Relaxed structures: Im-3m Li(110) on P6/mmm NbB2(10-11)

6 cells of Li(110) on 4 of NbB2(10-11), with [1-1-1] along [1-210]; the film is strained by +3.0% and +0.3% in the plane and −0.9% along its normal. The learned potential PET-MAD placed the film on the substrate, for up to three pairs of terminations. DFT then relaxed up to 6 Å on each side of the interface, with the rest of the substrate held and the rest of the film rigid, and the same atoms of each slab alone.

The interface (B48Li30Nb24), relaxed in r2SCAN+rVV10:
102
Lattice="-6.1965 0 0 0 -8.5368 0 0 0 35.84" pbc="T T F"
B -6.195 -6.623 6.718
B -3.097 -6.623 6.718
B -4.646 -2.355 6.718
B -1.548 -2.355 6.718
Nb -4.645 -8.415 7.109
Nb -1.547 -8.415 7.109
B -4.646 -5.993 7.125
B -1.548 -5.993 7.125
Nb -6.194 -4.146 7.109
Nb -3.096 -4.146 7.109
B -6.196 -1.725 7.125
B -3.097 -1.725 7.125
B -4.646 -4.895 8.747
B -1.548 -4.895 8.747
B -6.196 -0.627 8.747
B -3.097 -0.627 8.747
Nb -6.195 -6.731 9.111
Nb -3.097 -6.731 9.111
Nb -4.646 -2.463 9.111
Nb -1.548 -2.463 9.111
B -3.098 -4.322 9.44
B 0 -4.322 9.44
B -4.647 -0.053 9.44
B -1.549 -0.053 9.44
B -4.647 -7.458 10.837
B -1.549 -7.458 10.837
B -3.098 -3.189 10.837
B 0 -3.189 10.837
Nb -4.647 -5.045 11.186
Nb -1.548 -5.045 11.186
Nb -6.196 -0.776 11.186
Nb -3.098 -0.776 11.186
B -3.098 -6.913 11.536
B 0 -6.913 11.536
B -4.647 -2.645 11.536
B -1.549 -2.645 11.536
B -3.098 -5.789 12.927
B 0 -5.789 12.927
B -4.647 -1.52 12.927
B -1.549 -1.52 12.927
Nb -4.647 -7.633 13.258
Nb -1.549 -7.633 13.259
Nb -3.098 -3.36 13.265
Nb 0 -3.36 13.265
B -4.647 -5.223 13.623
B -1.549 -5.223 13.623
B -3.098 -0.955 13.635
B 0 -0.955 13.635
B -3.098 -8.342 15.04
B 0 -8.342 15.04
B -4.647 -4.072 15.012
B -1.549 -4.072 15.012
Nb -3.098 -5.93 15.338
Nb 0 -5.93 15.338
Nb -4.648 -1.657 15.369
Nb -1.55 -1.657 15.369
B -4.647 -7.768 15.722
B -1.549 -7.768 15.722
B -3.098 -3.491 15.698
B 0 -3.491 15.698
B -4.645 -6.626 17.232
B -1.547 -6.626 17.232
B -3.098 -2.368 17.23
B 0 -2.368 17.23
Nb -4.646 -4.204 17.316
Nb -1.548 -4.204 17.316
Nb -3.1 -8.464 17.374
Nb -0.002 -8.464 17.374
B -6.193 -6.03 17.747
B -3.095 -6.03 17.747
B -4.647 -1.809 17.823
B -1.549 -1.809 17.823
Li -4.618 -6.372 19.442
Li -1.52 -6.37 19.443
Li -3.1 -2.807 19.421
Li -0.002 -2.806 19.42
Li -4.705 -0.536 19.871
Li -1.607 -0.534 19.871
Li -4.864 -4.442 21.826
Li -1.766 -4.442 21.826
Li -6.072 -7.386 22.021
Li -2.974 -7.386 22.021
Li -3.606 -1.714 22.208
Li -0.508 -1.714 22.208
Li -3.802 -5.976 24.463
Li -0.704 -5.976 24.463
Li -5.868 -3.13 24.463
Li -2.769 -3.13 24.463
Li -4.835 -0.284 24.463
Li -1.737 -0.284 24.463
Li -5.868 -7.397 26.865
Li -2.77 -7.397 26.865
Li -4.835 -4.552 26.865
Li -1.737 -4.552 26.865
Li -3.802 -1.706 26.865
Li -0.704 -1.706 26.865
Li -3.799 -5.969 29.214
Li -0.701 -5.969 29.214
Li -5.865 -3.124 29.214
Li -2.767 -3.124 29.214
Li -4.832 -0.278 29.214
Li -1.734 -0.278 29.214

The strained slab of Im-3m Li(110) alone (Li30), relaxed in r2SCAN+rVV10:
30
Lattice="-6.1965 0 0 0 -8.5368 0 0 0 23.04" pbc="T T F"
Li -3.795 -5.978 6.772
Li -0.697 -5.978 6.772
Li -5.861 -3.132 6.772
Li -2.763 -3.132 6.772
Li -4.828 -0.287 6.772
Li -1.73 -0.287 6.772
Li -5.862 -7.405 9.12
Li -2.764 -7.405 9.12
Li -4.829 -4.559 9.12
Li -1.731 -4.559 9.12
Li -3.796 -1.714 9.12
Li -0.698 -1.714 9.12
Li -3.798 -5.985 11.517
Li -0.7 -5.985 11.517
Li -5.863 -3.139 11.517
Li -2.765 -3.139 11.517
Li -4.831 -0.294 11.517
Li -1.732 -0.294 11.517
Li -5.863 -7.407 13.918
Li -2.765 -7.407 13.918
Li -4.831 -4.561 13.918
Li -1.732 -4.561 13.918
Li -3.798 -1.716 13.918
Li -0.7 -1.716 13.918
Li -3.795 -5.979 16.267
Li -0.697 -5.979 16.267
Li -5.86 -3.133 16.267
Li -2.762 -3.133 16.267
Li -4.828 -0.287 16.267
Li -1.729 -0.287 16.267
